Relaxed structures: P21/c MoO2(100) on I4/mcm Mo5Si3(101)

2 cells of MoO2(100) on 1 of Mo5Si3(101), with [01-1] along [1-1-1]; the film is strained by −1.0% and −4.2% in the plane and +1.9% along its normal. The learned potential PET-MAD placed the film on the substrate, for up to three pairs of terminations. DFT then relaxed up to 6 Å on each side of the interface, with the rest of the substrate held and the rest of the film rigid, and the same atoms of each slab alone.

The interface (54 Mo, 48 O and 18 Si atoms), relaxed in r2SCAN+rVV10:
120
Lattice="7.2378 0 0 0.8266 7.1904 0 0 0 40.32" pbc="T T F"
Mo 3.924 6.407 6.801
Si 0.824 2.881 7.006
Si 4.524 3.94 7.031
Mo 0.645 0.376 7.163
Mo 6.766 5.128 7.254
Si 5.258 0.384 7.391
Mo 3.126 1.823 7.543
Mo 2.204 4.797 7.967
Mo 6.033 2.496 8.568
Si 3.06 7.007 9.122
Mo 5.086 5.521 9.244
Mo 7.744 6.927 9.326
Si 3.746 3.345 9.399
Mo 1.382 2.195 9.55
Si 7.331 4.357 9.735
Mo 4.254 0.913 10.155
Mo 2.345 4.998 10.784
Si 6.513 1.524 11.186
Mo 5.246 3.683 11.436
Si 2.905 2.59 11.572
Mo 6.924 6.182 11.551
Mo 1.537 0.379 11.663
Si 4.367 6.053 11.91
Mo 0.552 3.382 12.304
Mo 4.408 1.04 12.974
Si 1.419 5.56 13.369
Mo 3.43 4.061 13.622
Si 2.068 1.845 13.731
Mo 6.104 5.435 13.731
Mo 6.936 0.779 13.832
Si 5.694 2.919 14.098
Mo 3.449 6.61 14.443
Mo 0.74 3.541 15.168
Si 4.874 0.065 15.528
Mo 3.597 2.235 15.77
Si 1.241 1.039 15.897
Mo 5.272 4.701 15.932
Mo 0.732 6.068 15.984
Si 2.753 4.609 16.311
Mo 6.236 1.876 16.673
Mo 3.583 6.849 17.361
Mo 1.831 2.609 17.742
Si 7.022 4.123 17.701
Mo 6.163 6.494 18.083
Mo 4.462 4.021 18.191
Si 4.18 1.565 18.315
Si 0.431 0.511 18.396
Mo 1.933 5.167 18.675
O 1.788 3.1 19.823
O 3.683 4.786 19.943
O 7.292 1.084 20.013
O 6.065 6.347 20.094
Mo 3.684 2.901 20.731
Mo 4.259 6.518 20.78
Mo 7.415 2.882 20.929
Mo 7.882 6.478 20.855
O 5.573 3.028 21.313
O 3.735 1.128 21.456
O 7.719 4.711 21.529
O 2.486 6.663 21.51
O 2.751 3.437 22.421
O 4.626 5.437 22.4
O 0.545 1.83 22.493
O 6.833 7.018 22.529
Mo 4.185 0.077 23.049
Mo 4.607 3.598 23.004
Mo 0.93 3.664 23.116
Mo 1.458 7.171 23.097
O 2.434 0.446 23.893
O 4.813 1.833 23.86
O 6.402 4.032 23.867
O 1.591 5.395 23.891
O 7.213 0.704 24.923
O 1.583 2.95 24.915
O 3.997 4.304 24.869
O 5.621 6.549 24.909
Mo 5.467 1.103 25.702
Mo 1.783 1.172 25.704
Mo 2.262 4.698 25.702
Mo 5.815 4.768 25.704
O 3.643 1.422 26.265
O 5.932 2.922 26.268
O 7.675 5.017 26.265
O 2.726 6.517 26.268
O 5.737 0.07 27.38
O 0.795 1.556 27.382
O 2.532 3.665 27.38
O 4.827 5.151 27.382
Mo 2.653 1.822 27.942
Mo 6.211 1.889 27.945
Mo 6.685 5.417 27.942
Mo 3.005 5.484 27.945
O 2.894 0.045 28.748
O 6.926 3.64 28.748
O 4.473 2.331 28.753
O 1.268 5.926 28.753
O 6.822 1.205 29.797
O 2.045 2.499 29.799
O 3.616 4.801 29.797
O 6.077 6.094 29.799
Mo 7.557 2.921 30.57
Mo 3.835 3.036 30.574
Mo 4.351 6.516 30.57
Mo 7.867 6.632 30.574
O 4.017 1.173 31.118
O 5.726 3.317 31.114
O 0.811 4.769 31.118
O 2.521 6.912 31.114
O 0.608 1.955 32.327
O 2.911 3.433 32.342
O 4.64 5.551 32.327
O 6.943 7.029 32.342
Mo 0.806 0.028 32.772
Mo 4.225 0.247 32.772
Mo 4.838 3.623 32.772
Mo 1.02 3.842 32.772
O 4.862 1.952 33.548
O 1.656 5.547 33.548
O 2.566 0.465 33.552
O 6.598 4.061 33.552

The strained slab of P21/c MoO2(100) alone (24 Mo and 48 O atoms), relaxed in r2SCAN+rVV10:
72
Lattice="7.2378 0 0 0.8266 7.1904 0 0 0 26.88" pbc="T T F"
O 6.816 1.129 6.741
O 1.928 2.553 6.74
O 3.61 4.724 6.741
O 5.96 6.148 6.741
Mo 7.508 2.826 7.509
Mo 3.692 3.045 7.508
Mo 4.302 6.421 7.509
Mo 7.725 6.64 7.508
O 3.891 1.111 7.963
O 5.608 3.242 7.963
O 0.685 4.706 7.963
O 2.403 6.838 7.964
O 0.455 1.889 9.15
O 2.783 3.337 9.149
O 4.487 5.484 9.149
O 6.816 6.932 9.148
Mo 0.64 0.026 9.695
Mo 4.16 0.137 9.696
Mo 4.672 3.621 9.695
Mo 0.954 3.733 9.696
O 2.42 0.552 10.458
O 4.888 1.846 10.458
O 6.452 4.148 10.458
O 1.682 5.441 10.458
O 7.239 0.724 11.532
O 1.575 3.019 11.533
O 4.034 4.319 11.532
O 5.607 6.614 11.533
Mo 1.812 1.235 12.319
Mo 5.497 1.166 12.318
Mo 2.291 4.761 12.318
Mo 5.845 4.83 12.319
O 3.672 1.485 12.881
O 5.961 2.985 12.884
O 7.705 5.08 12.881
O 2.756 6.58 12.884
O 5.767 0.132 13.995
O 0.824 1.619 13.998
O 2.561 3.728 13.995
O 4.857 5.214 13.998
Mo 2.683 1.885 14.558
Mo 6.24 1.952 14.561
Mo 3.035 5.547 14.561
Mo 6.715 5.48 14.558
O 2.924 0.108 15.364
O 4.503 2.394 15.369
O 6.956 3.703 15.364
O 1.297 5.989 15.369
O 6.851 1.268 16.413
O 2.074 2.562 16.415
O 3.646 4.864 16.413
O 6.107 6.157 16.415
Mo 0.348 2.984 17.186
Mo 3.864 3.099 17.19
Mo 4.381 6.579 17.186
Mo 7.896 6.695 17.19
O 4.046 1.236 17.734
O 5.756 3.38 17.73
O 0.841 4.832 17.734
O 2.55 6.975 17.73
O 0.637 2.018 18.943
O 4.67 5.614 18.943
O 2.94 3.496 18.958
O 6.973 7.092 18.958
Mo 0.835 0.09 19.388
Mo 4.255 0.309 19.388
Mo 4.867 3.686 19.388
Mo 1.049 3.905 19.388
O 2.595 0.528 20.168
O 4.891 2.015 20.164
O 6.627 4.123 20.168
O 1.686 5.61 20.164

The interface (54 Mo, 48 O and 18 Si atoms), relaxed in r2SCAN+rVV10:
120
Lattice="7.2378 0 0 0.8266 7.1904 0 0 0 40.32" pbc="T T F"
Si 0.787 2.928 6.873
Si 4.502 4.052 7.005
Mo 0.52 0.455 7.109
Mo 6.793 5.144 7.175
Si 5.087 0.335 7.396
Mo 3.052 1.905 7.403
Mo 2.185 4.788 7.918
Mo 6.024 2.475 8.446
Si 3.071 6.999 8.851
Mo 5.095 5.503 9.15
Mo 7.739 6.963 9.232
Si 3.754 3.337 9.272
Mo 1.381 2.209 9.417
Si 7.333 4.35 9.601
Mo 4.235 0.894 9.992
Mo 2.342 4.992 10.653
Si 6.492 1.523 11.081
Mo 5.24 3.68 11.309
Si 2.902 2.582 11.438
Mo 6.922 6.175 11.429
Mo 1.53 0.371 11.521
Si 4.367 6.053 11.78
Mo 0.552 3.382 12.175
Mo 4.408 1.04 12.845
Si 1.419 5.56 13.239
Mo 3.423 4.043 13.486
Si 2.067 1.843 13.6
Mo 6.099 5.438 13.6
Mo 6.959 0.768 13.708
Si 5.697 2.927 13.964
Mo 3.452 6.609 14.299
Mo 0.733 3.561 15.061
Si 4.875 0.033 15.424
Mo 3.596 2.207 15.603
Si 1.259 1.095 15.767
Mo 5.296 4.703 15.853
Mo 0.76 6.083 15.862
Si 2.756 4.542 16.2
Mo 6.154 1.932 16.469
Mo 3.605 6.749 17.202
Mo 1.756 2.642 17.758
Si 6.955 4.092 17.759
Si 0.561 0.381 17.974
Mo 6.287 6.577 17.971
Si 3.981 1.539 18.067
Mo 4.487 4.01 18.132
Mo 1.852 5.212 18.539
Mo 6.154 1.75 19.243
O 2.169 3.603 19.943
O 4.587 4.711 20.061
O 6.164 7.061 20.053
O 0.694 1.237 20.28
Mo 3.944 2.951 20.707
Mo 0.77 6.658 20.653
Mo 0.458 3.122 20.831
Mo 4.346 6.49 20.81
O 3.357 1.156 21.301
O 5.798 2.616 21.288
O 7.41 4.889 21.384
O 2.515 6.163 21.391
O 3.759 3.964 22.437
O 6.934 0.459 22.549
O 1.397 2.655 22.509
O 5.391 6.22 22.469
Mo 3.199 2.176 23.007
Mo 6.763 2.302 23.018
Mo 3.525 5.821 23.015
Mo 7.204 5.88 23.04
O 2.482 0.448 23.786
O 4.943 1.753 23.779
O 6.495 4.088 23.805
O 1.709 5.348 23.808
O 7.375 1.622 24.886
O 2.606 2.891 24.856
O 4.162 5.173 24.865
O 6.611 6.501 24.888
Mo 5.554 1.086 25.644
Mo 1.874 1.159 25.646
Mo 2.349 4.681 25.644
Mo 5.906 4.754 25.646
O 3.694 0.832 26.21
O 5.446 2.935 26.208
O 7.726 4.427 26.21
O 2.24 6.53 26.208
O 6.55 0.699 27.322
O 1.606 2.184 27.324
O 3.345 4.295 27.322
O 5.638 5.779 27.324
Mo 1.129 0.368 27.884
Mo 4.689 0.437 27.887
Mo 1.483 4.032 27.887
Mo 5.162 3.964 27.884
O 4.448 2.213 28.695
O 6.899 3.521 28.69
O 1.242 5.809 28.695
O 3.694 7.116 28.69
O 0.526 1.05 29.742
O 2.092 3.347 29.739
O 4.559 4.645 29.742
O 6.124 6.942 29.739
Mo 7.542 2.813 30.512
Mo 3.82 2.929 30.516
Mo 4.337 6.408 30.512
Mo 7.852 6.524 30.516
O 3.325 1.081 31.056
O 5.65 2.534 31.06
O 7.358 4.677 31.056
O 2.444 6.13 31.06
O 6.737 0.296 32.284
O 1.23 2.415 32.269
O 3.531 3.891 32.284
O 5.262 6.011 32.269
Mo 3.123 1.999 32.714
Mo 6.547 2.222 32.715
Mo 7.155 5.594 32.714
Mo 3.341 5.817 32.715
O 2.487 0.3 33.494
O 4.78 1.784 33.49
O 6.519 3.896 33.494
O 1.575 5.379 33.49

The interface (54 Mo, 48 O and 18 Si atoms), relaxed in r2SCAN+rVV10:
120
Lattice="7.2378 0 0 0.8266 7.1904 0 0 0 40.32" pbc="T T F"
Mo 5.937 2.335 6.551
Mo 3.893 6.493 7.077
Si 1.044 2.914 7.171
Si 4.407 4.053 7.378
Mo 0.631 0.463 7.495
Mo 6.782 4.979 7.573
Si 5.298 0.2 7.723
Mo 3.266 1.764 7.822
Mo 2.178 4.838 8.351
Mo 6.07 2.445 8.988
Si 3.087 7.01 9.449
Mo 5.104 5.493 9.589
Si 3.736 3.326 9.731
Mo 7.76 6.93 9.682
Mo 1.385 2.185 9.867
Si 7.346 4.36 10.104
Mo 4.258 0.912 10.513
Mo 2.355 4.995 11.152
Si 6.511 1.505 11.57
Mo 5.234 3.676 11.788
Si 2.893 2.58 11.902
Mo 6.925 6.175 11.902
Mo 1.537 0.379 12.015
Si 4.367 6.053 12.263
Mo 0.552 3.382 12.657
Mo 4.408 1.04 13.327
Si 1.417 5.564 13.725
Mo 3.427 4.053 13.977
Si 2.062 1.853 14.075
Mo 6.106 5.423 14.092
Mo 6.946 0.783 14.205
Si 5.695 2.907 14.468
Mo 3.449 6.625 14.755
Mo 0.725 3.548 15.556
Si 4.864 0.067 15.87
Mo 3.582 2.22 16.102
Si 1.25 1.094 16.256
Mo 5.27 4.668 16.299
Mo 0.739 6.13 16.355
Si 2.703 4.59 16.651
Mo 6.225 1.865 17.078
Mo 3.576 6.774 17.605
Si 7.06 4.131 18.063
Mo 1.82 2.585 18.234
Mo 6.099 6.429 18.404
Si 4.155 1.447 18.516
Mo 4.255 3.963 18.514
Si 0.526 0.323 18.558
O 0.238 0.311 20.248
O 1.663 2.691 20.302
O 5.83 6.381 20.389
O 4.372 4.027 20.459
Mo 3.461 2.337 20.922
Mo 7.124 2.147 21.02
Mo 7.557 5.74 20.996
Mo 4.001 5.893 20.958
O 2.908 0.498 21.494
O 5.273 1.779 21.502
O 6.919 3.986 21.518
O 2.144 5.376 21.452
O 7.364 6.81 22.639
O 0.893 1.86 22.661
O 3.308 3.265 22.706
O 4.948 5.516 22.67
Mo 2.706 1.479 23.185
Mo 6.255 1.466 23.181
Mo 6.747 5.016 23.2
Mo 3.094 5.124 23.177
O 4.449 0.959 23.949
O 6.024 3.278 23.947
O 1.274 4.574 23.948
O 2.813 6.898 23.953
O 6.889 0.819 25.036
O 2.114 2.129 25.044
O 3.692 4.442 25.047
O 6.162 5.721 25.043
Mo 5.077 0.314 25.809
Mo 1.397 0.387 25.81
Mo 1.871 3.909 25.809
Mo 5.429 3.982 25.81
O 3.217 0.06 26.375
O 4.969 2.163 26.372
O 7.249 3.655 26.375
O 1.763 5.758 26.372
O 1.129 1.412 27.489
O 2.868 3.523 27.486
O 5.161 5.007 27.489
O 6.9 7.118 27.486
Mo 4.684 3.192 28.049
Mo 1.479 6.787 28.049
Mo 1.006 3.26 28.052
Mo 5.038 6.855 28.052
O 3.971 1.441 28.859
O 6.422 2.749 28.854
O 0.765 5.037 28.859
O 3.217 6.344 28.854
O 0.049 0.278 29.906
O 1.615 2.575 29.904
O 4.081 3.873 29.906
O 5.647 6.17 29.904
Mo 7.065 2.041 30.677
Mo 3.343 2.156 30.681
Mo 3.859 5.636 30.677
Mo 7.375 5.752 30.681
O 2.848 0.309 31.221
O 5.173 1.763 31.225
O 6.88 3.905 31.221
O 1.967 5.358 31.225
O 0.753 1.643 32.434
O 3.054 3.119 32.449
O 4.785 5.239 32.434
O 7.086 6.715 32.449
Mo 2.646 1.227 32.879
Mo 6.07 1.45 32.879
Mo 6.678 4.822 32.879
Mo 2.864 5.045 32.879
O 4.303 1.012 33.655
O 6.042 3.124 33.659
O 1.098 4.607 33.655
O 2.836 6.719 33.659
